Relaxed structures: P-3m1 CaCd2Sb2(0001) on Fd-3m Ge(111)

3 cells of CaCd2Sb2(0001) on 4 of Ge(111), with [01-10] along [10-1]; the film is strained by −1.0% and −1.0% in the plane and +0.8% along its normal. The learned potential PET-MAD placed the film on the substrate, for up to three pairs of terminations. DFT then relaxed up to 6 Å on each side of the interface, with the rest of the substrate held and the rest of the film rigid, and the same atoms of each slab alone.

The interface (9 Ca, 18 Cd, 56 Ge, 4 H and 18 Sb atoms), relaxed in r2SCAN+rVV10:
105
Lattice="8.0016 0 0 -4.0008 6.9296 0 0 0 60.48" pbc="T T F"
H 2.011 1.156 7.722
H 6.012 1.156 7.722
H 0.01 4.621 7.722
H 4.011 4.621 7.722
Ge 2.009 1.157 9.264
Ge 6.01 1.157 9.264
Ge 0.009 4.622 9.264
Ge 4.01 4.622 9.264
Ge 0.008 2.312 10.043
Ge 4.009 2.312 10.043
Ge -1.992 5.776 10.043
Ge 2.008 5.776 10.043
Ge 0.007 2.311 12.488
Ge 4.008 2.311 12.488
Ge -1.993 5.775 12.488
Ge 2.008 5.775 12.488
Ge 0.007 0.001 13.31
Ge 4.008 0.001 13.31
Ge -1.993 3.465 13.31
Ge 2.007 3.465 13.31
Ge 0 0 15.759
Ge 4.001 0 15.759
Ge -2 3.465 15.759
Ge 2 3.465 15.759
Ge 2 1.155 16.576
Ge 6.001 1.155 16.576
Ge 0 4.62 16.576
Ge 4.001 4.62 16.576
Ge 2 1.155 19.026
Ge 6.001 1.155 19.026
Ge 0 4.62 19.026
Ge 4.001 4.62 19.026
Ge 0 2.31 19.842
Ge 4.001 2.31 19.842
Ge -2 5.775 19.842
Ge 2 5.775 19.842
Ge 0 2.31 22.292
Ge 4.001 2.31 22.292
Ge -2 5.775 22.292
Ge 2 5.775 22.292
Ge 0 0 23.109
Ge 4.001 0 23.109
Ge -2 3.465 23.109
Ge 2 3.465 23.109
Ge 0.027 0.009 25.565
Ge 5.989 3.434 25.569
Ge 1.98 3.491 25.566
Ge -0.006 6.923 25.578
Ge 6.01 1.121 26.391
Ge 2.01 1.194 26.387
Ge -0.044 4.617 26.405
Ge 3.991 4.629 26.353
Ge 4.024 4.61 28.811
Ge 5.996 1.084 28.863
Ge 2.065 1.169 28.851
Ge -0.062 4.631 28.883
Ge 1.997 5.695 29.65
Ge 0.002 2.284 29.662
Ge 4.061 2.333 29.682
Ge -2.055 5.818 29.706
Cd 5.071 2.358 32.137
Cd 1.477 4.812 32.128
Cd -2.576 6.699 32.156
Sb -0.011 2.313 32.394
Sb 0.01 6.922 33.222
Sb 3.972 4.626 33.354
Ca 6.684 0.085 34.85
Ca 2.589 2.276 34.849
Ca -1.296 4.564 34.845
Sb 5.315 2.311 36.678
Sb 1.332 4.624 36.67
Sb -2.677 6.915 36.679
Cd 3.994 0.003 37.699
Cd -0.007 2.313 37.699
Cd 3.994 4.622 37.699
Cd 1.327 0.002 39.657
Cd 5.328 2.312 39.657
Cd 1.327 4.621 39.657
Sb 3.994 0.002 40.686
Sb -0.007 2.312 40.686
Sb 3.994 4.622 40.686
Ca 6.662 0.002 42.497
Ca 2.661 2.312 42.497
Ca -1.34 4.622 42.497
Sb 1.328 0.003 44.307
Sb 5.329 2.313 44.307
Sb 1.328 4.623 44.307
Cd 3.994 0.003 45.337
Cd -0.007 2.313 45.337
Cd 3.994 4.622 45.337
Cd 1.327 0.002 47.294
Cd 5.328 2.312 47.294
Cd 1.327 4.621 47.294
Sb 3.994 0.002 48.324
Sb -0.007 2.312 48.324
Sb 3.994 4.622 48.324
Ca 6.663 0.003 50.113
Ca 2.662 2.313 50.113
Ca -1.339 4.623 50.113
Sb 1.323 0.001 52.077
Sb 5.324 2.311 52.077
Sb 1.323 4.621 52.077
Cd 3.989 0.002 52.668
Cd -0.011 2.312 52.668
Cd 3.99 4.622 52.668

The strained slab of P-3m1 CaCd2Sb2(0001) alone (9 Ca, 18 Cd and 18 Sb atoms), relaxed in r2SCAN+rVV10:
45
Lattice="8.0016 0 0 -4.0008 6.9296 0 0 0 33.6" pbc="T T F"
Cd 5.328 2.296 6.636
Cd 1.327 4.605 6.636
Cd -2.674 6.915 6.637
Sb -0.004 2.3 7.23
Sb 3.997 4.61 7.232
Sb -0.004 6.92 7.229
Ca 2.661 2.295 9.17
Ca -1.339 4.605 9.17
Ca 2.661 6.916 9.17
Sb 5.329 2.296 10.972
Sb 1.329 4.606 10.972
Sb -2.672 6.916 10.972
Cd -0.002 2.3 11.991
Cd 3.999 4.61 11.991
Cd -0.002 6.92 11.991
Cd 5.332 2.299 13.949
Cd 1.331 4.609 13.949
Cd -2.669 6.919 13.949
Sb -0.002 2.3 14.979
Sb 3.998 4.61 14.979
Sb -0.002 6.92 14.979
Ca 2.666 2.3 16.789
Ca -1.335 4.609 16.789
Ca 2.666 6.919 16.789
Sb 5.333 2.3 18.599
Sb 1.333 4.61 18.599
Sb -2.668 6.92 18.599
Cd -0.002 2.3 19.629
Cd 3.999 4.61 19.629
Cd -0.002 6.92 19.629
Cd 5.332 2.299 21.587
Cd 1.331 4.609 21.587
Cd -2.669 6.919 21.587
Sb -0.002 2.3 22.617
Sb 3.998 4.61 22.617
Sb -0.002 6.92 22.617
Ca 2.666 2.3 24.406
Ca -1.334 4.61 24.406
Ca 2.666 6.92 24.406
Sb 5.328 2.299 26.369
Sb 1.327 4.609 26.369
Sb -2.674 6.918 26.369
Cd -0.007 2.3 26.96
Cd 3.994 4.61 26.96
Cd -0.007 6.92 26.96
